Relaxed surfaces of ZrTaPbTlO6 (R3m)

Miller indices refer to the conventional cell with roughly a = 5.8 Å, c = 14.3 Å. A slab's termination, or an adsorbate's site, needn't be the most stable one. Unless it was free, the lattice is the bulk crystal's, which may come from another functional.

A (01-12) slab (18 O, 3 Pb, 3 Ta, 3 Tl and 3 Zr atoms), relaxed in r2SCAN with the first 10 atoms held:
30
Lattice="5.8288 0 0 0 5.8365 0 0 0 25.6441" pbc="T T F"
O 1.524 1.368 11.624
O 1.524 4.468 11.624
O 4.473 1.426 11.687
O 4.473 4.41 11.687
Ta 5.758 0 11.786
Zr 2.866 2.918 11.771
O 0.072 0 13.703
Tl 2.86 0 13.839
O 3.076 2.918 13.815
Pb 5.52 2.918 14.02
O 4.361 1.505 7.478
O 4.361 4.332 7.478
O 1.598 1.484 7.586
O 1.598 4.352 7.586
Zr 5.729 0 7.693
Ta 2.922 2.918 7.764
O 3 2.918 9.606
Tl 5.821 2.918 9.616
O 0.093 0 9.653
Pb 2.591 0 9.652
O 4.468 1.579 15.824
O 4.468 4.257 15.824
Zr 5.737 0 15.897
O 1.614 1.44 15.902
O 1.614 4.396 15.902
Ta 2.867 2.918 15.978
Pb 2.42 0 17.799
O 3.006 2.918 17.826
O 0.242 0 17.875
Tl 5.514 2.918 18.27

A (11-20) slab (24 O, 4 Pb, 4 Ta, 4 Tl and 4 Zr atoms), relaxed in r2SCAN with the first 16 atoms held:
40
Lattice="5.8288 0 0 -0.0153 8.2486 0 0 0 26.8547" pbc="T T F"
Zr 0.057 0.04 11.968
O 5.675 2.084 11.968
Pb 3.231 2.289 11.968
Ta 0.071 4.18 11.968
O 5.757 6.096 11.968
Tl 2.968 6.233 11.968
O 4.305 4.018 13.336
O 1.356 4.081 13.394
O 1.383 8.142 13.518
O 4.262 8.205 13.46
Ta 2.993 0.056 14.886
O 2.85 1.972 14.886
Tl 0.062 2.108 14.886
Zr 2.963 4.164 14.886
O 2.753 6.209 14.886
Pb 0.309 6.414 14.886
Tl 0.187 2.564 6.676
O 1.557 4.236 7.651
O 4.584 4.148 7.76
O 2.952 1.744 8.491
O 2.921 6.734 8.461
Pb 0.189 5.591 8.702
Zr 3.041 3.76 8.848
Ta 2.911 0.052 9.35
O 1.394 0.054 10.418
O 4.33 0.067 10.529
O 1.301 4.127 10.487
O 4.23 3.984 10.633
O 1.308 8.108 16.221
O 1.408 4.191 16.326
O 4.223 0.002 16.368
O 4.301 4.178 16.437
Ta 5.817 4.177 17.504
Zr 0.119 7.885 18.006
Pb 3.111 1.467 18.153
O 0.014 2.61 18.394
O 0.029 5.869 18.363
O 1.677 0.023 19.095
O 4.479 0.112 19.204
Tl 3.093 6.689 20.179

A (01-15) slab (60 O, 10 Pb, 10 Ta, 10 Tl and 10 Zr atoms), relaxed in r2SCAN with the first 32 atoms held:
100
Lattice="10.1046 0 0 -3.3712 11.1755 0 0 0 27.4389" pbc="T T F"
Zr 0.024 3.055 12.03
Zr -1.662 8.643 12.03
O 1.693 1.94 12.47
O 5.868 4.818 12.484
O 0.798 4.908 12.47
O 0.007 7.528 12.47
O 4.183 10.406 12.484
O -0.888 10.495 12.47
Pb 6.912 2.085 12.933
Pb 5.226 7.673 12.933
Ta 3.403 1.027 13.296
Ta 1.718 6.614 13.296
O 4.968 0.009 13.755
O 4.144 2.74 13.755
O 9.112 2.749 13.79
O 3.282 5.597 13.755
O 2.459 8.327 13.755
O 7.426 8.336 13.79
Tl 0.027 0.008 13.904
Tl -1.659 5.596 13.904
Zr 5.072 4.578 14.515
Zr 3.386 10.166 14.515
O 2.497 0.753 14.969
O 7.531 0.843 14.955
O 6.741 3.463 14.955
O 0.811 6.341 14.969
O 5.846 6.43 14.955
O 5.055 9.05 14.955
Pb 1.855 3.608 15.418
Pb 0.169 9.195 15.418
Ta 8.451 2.549 15.781
Ta 6.765 8.137 15.781
O -0.584 9.084 7.128
O 0.987 3.244 7.174
Pb 4.108 9.651 7.731
Pb 5.397 5.331 7.767
O 4.597 7.447 7.83
Tl 8.824 2.559 8.369
Tl 7.307 8.294 8.36
O 3.572 2.548 8.631
Ta 2.025 3.606 8.575
O 2.585 5.396 8.63
O 1.861 8.164 8.591
Ta 0.414 9.35 8.568
O 1.132 11.08 8.588
O 7.378 5.466 8.881
O 5.77 10.764 8.885
Zr 3.41 7.109 9.576
Zr 5.094 1.567 9.719
O 0.826 3.271 10.008
O 6.018 3.348 10.036
O -0.786 8.953 10.007
O 6.85 0.589 10.112
O 5.032 5.933 10.08
O 4.125 9.011 10.065
Pb 1.481 0.412 10.528
Pb -0.086 6.091 10.526
Ta 6.807 5.066 10.668
Ta 5.042 10.721 10.673
O 9.344 1.223 11.242
O 8.462 4.147 11.226
O 7.623 6.813 11.288
O 6.755 9.75 11.292
O 4.15 1.262 11.394
Tl 3.509 4.138 11.438
O 2.417 6.824 11.381
Tl 1.831 9.673 11.466
Tl 3.247 7.285 16.234
O 2.262 9.849 16.186
Tl 4.932 1.264 16.289
O 0.013 1.754 16.261
O -1.01 4.303 16.313
O -1.861 7.006 16.279
O -2.609 9.802 16.307
O 4.239 4.306 16.442
Zr 1.506 0.428 17.146
Zr 0.094 6.068 17.07
O 0.688 7.946 17.386
O -0.124 10.558 17.443
O 7.568 2.326 17.498
O 1.738 4.938 17.55
Pb 7.169 5.3 17.543
O 5.857 7.678 17.464
O 2.498 2.421 17.654
Ta 3.541 4.043 18.138
Ta 1.28 9.544 18.468
O -1.073 5.839 18.673
O 2.988 8.628 18.749
O 0.521 0.333 18.81
O 5.536 0.05 18.88
Zr 6.475 1.708 19.073
Tl -0.087 2.888 19.138
O 4.926 3.094 19.061
O 3.997 5.672 19.079
Zr 4.617 7.66 19.053
O 0.378 9.133 19.953
O 7.917 1.334 20.28
O 5.601 8.734 20.295
Tl -1.385 7.587 20.471
Pb 6.179 10.891 20.692

A (11-23) slab (60 O, 10 Pb, 10 Ta, 10 Tl and 10 Zr atoms), relaxed in r2SCAN with the first 32 atoms held:
100
Lattice="5.8288 0 0 0.0153 19.355 0 0 0 27.5916" pbc="T T F"
Ta 2.851 6.179 12.038
Ta 5.773 15.856 12.038
O 4.446 4.872 12.475
O 1.539 14.55 12.475
O 3.076 0.006 12.63
O 1.566 4.847 12.556
O 0.169 9.684 12.63
O 4.489 14.524 12.556
Pb 5.52 0.093 12.815
Pb 2.613 9.771 12.815
Zr 5.788 3.532 13.268
Zr 2.881 13.21 13.268
O 1.566 2.147 13.828
O 4.446 2.068 13.796
O 2.994 6.996 13.772
O 1.539 11.745 13.796
O 4.489 11.825 13.828
O 0.088 16.673 13.772
Tl 5.783 7.054 13.895
Tl 2.876 16.731 13.895
Ta 2.851 0.899 14.525
Ta 5.773 10.577 14.525
O 4.489 9.244 15.044
O 1.539 9.27 14.962
O 1.582 18.922 15.044
O 4.461 18.947 14.962
O 0.169 4.404 15.117
O 3.091 14.081 15.117
Pb 2.613 4.491 15.302
Pb 5.535 14.168 15.302
Zr 2.881 7.93 15.755
Zr 5.803 17.608 15.755
Tl 4.812 17.098 6.894
O 2.802 5.381 7.172
O 5.714 14.994 7.156
Pb 2.317 0.162 7.742
O 0.075 0.497 7.848
Tl 2.801 7.559 7.833
Pb 0.041 10.021 8.009
Zr 2.818 4.105 8.549
O 4.312 12.471 8.606
O 1.658 12.586 8.634
Zr 0.014 13.774 8.565
O 4.33 2.77 8.739
O 1.171 3.042 8.755
O 0.104 7.995 8.849
O 2.903 17.601 8.873
Ta 5.74 1.584 9.356
Ta 2.952 11.49 9.624
O 4.377 10.113 9.809
O 1.541 10.168 9.785
O 1.673 0.595 9.961
O 3.019 5.273 10.167
O 0.16 14.965 10.164
Pb 2.656 15.459 10.172
O 4.593 0.402 10.363
Pb 5.638 4.943 10.385
Zr 5.767 8.58 10.745
Zr 2.949 18.517 10.733
O 0.036 2.739 11.274
O 2.981 12.211 11.317
O 1.522 17.049 11.347
O 4.409 17.019 11.349
Tl 2.846 2.552 11.405
O 1.547 7.424 11.385
O 4.364 7.359 11.365
Tl 5.834 12.262 11.508
Tl 5.795 1.887 16.222
O 0.083 11.385 16.21
O 2.983 1.801 16.281
O 1.546 6.525 16.283
Tl 2.808 11.534 16.325
O 4.386 16.306 16.349
O 4.564 6.694 16.362
O 1.615 16.338 16.404
Ta 2.851 14.823 17.105
Ta 5.813 5.32 17.152
O 4.386 13.656 17.375
O 1.522 4.079 17.515
Pb 5.66 8.542 17.488
O 1.457 13.646 17.46
O 4.401 4.111 17.616
O 0.061 18.563 17.635
O 3.034 8.729 17.691
Pb 2.911 17.807 17.702
Zr 2.941 2.641 18.084
Zr 5.779 12.516 18.541
O 0.172 6.422 18.634
O 3.046 15.819 18.689
O 4.337 1.523 19.037
O 1.416 11.024 18.971
Ta 0.032 0.417 19.12
O 1.551 1.54 19.053
O 4.472 10.906 19.079
Ta 2.894 9.947 19.171
Tl 2.504 6.443 19.913
O 5.668 13.584 20.021
O 2.74 8.778 20.537
O 0.035 18.772 20.555
Tl 4.747 15.598 20.771
